Relaxed structures: Fd-3m Ge(110) on I-42d CdSnP2(110)

2 cells of Ge(110) on 1 of CdSnP2(110), with [1-12] along [1-11]; the film is strained by +4.5% and +2.2% in the plane and −1.5% along its normal. The learned potential PET-MAD placed the film on the substrate, for up to three pairs of terminations. DFT then relaxed up to 6 Å on each side of the interface, with the rest of the substrate held and the rest of the film rigid, and the same atoms of each slab alone.

The strained slab of Fd-3m Ge(110) alone (Ge44H4), relaxed in r2SCAN+rVV10:
48
Lattice="7.1345 0 0 -2.2365 6.7749 0 0 0 34.56" pbc="T T F"
Ge 3.798 2.39 6.73
Ge -0.887 5.778 6.73
Ge 3.51 0.019 7.468
Ge 5.96 3.407 7.468
Ge 0.404 2.268 8.897
Ge 2.741 3.158 8.876
Ge 2.853 5.656 8.897
Ge -1.944 6.545 8.876
Ge 3.904 2.318 10.877
Ge -0.867 3.189 10.869
Ge -0.782 5.706 10.877
Ge 1.582 6.576 10.869
Ge 0.348 2.314 12.858
Ge 2.71 3.184 12.857
Ge 2.797 5.701 12.858
Ge -1.976 6.572 12.857
Ge 3.915 2.314 14.829
Ge -0.857 3.184 14.828
Ge -0.77 5.701 14.829
Ge 1.592 6.572 14.828
Ge 0.348 2.314 16.8
Ge 2.71 3.184 16.799
Ge 2.797 5.701 16.8
Ge -1.976 6.572 16.799
Ge 3.915 2.314 18.772
Ge -0.857 3.184 18.771
Ge -0.77 5.701 18.772
Ge 1.592 6.572 18.771
Ge 0.348 2.314 20.743
Ge 2.71 3.184 20.742
Ge 2.797 5.701 20.743
Ge -1.976 6.572 20.742
Ge 3.913 2.315 22.715
Ge -0.855 3.182 22.716
Ge -0.772 5.703 22.715
Ge 1.594 6.569 22.716
Ge 0.353 2.308 24.686
Ge 2.705 3.185 24.688
Ge 2.802 5.695 24.686
Ge -1.98 6.572 24.688
Ge 3.941 2.29 26.605
Ge -0.886 3.2 26.603
Ge -0.745 5.677 26.605
Ge 1.563 6.588 26.603
H -0.199 2.703 27.89
H 3.249 2.785 27.891
H 2.25 6.091 27.89
H -1.437 6.172 27.891
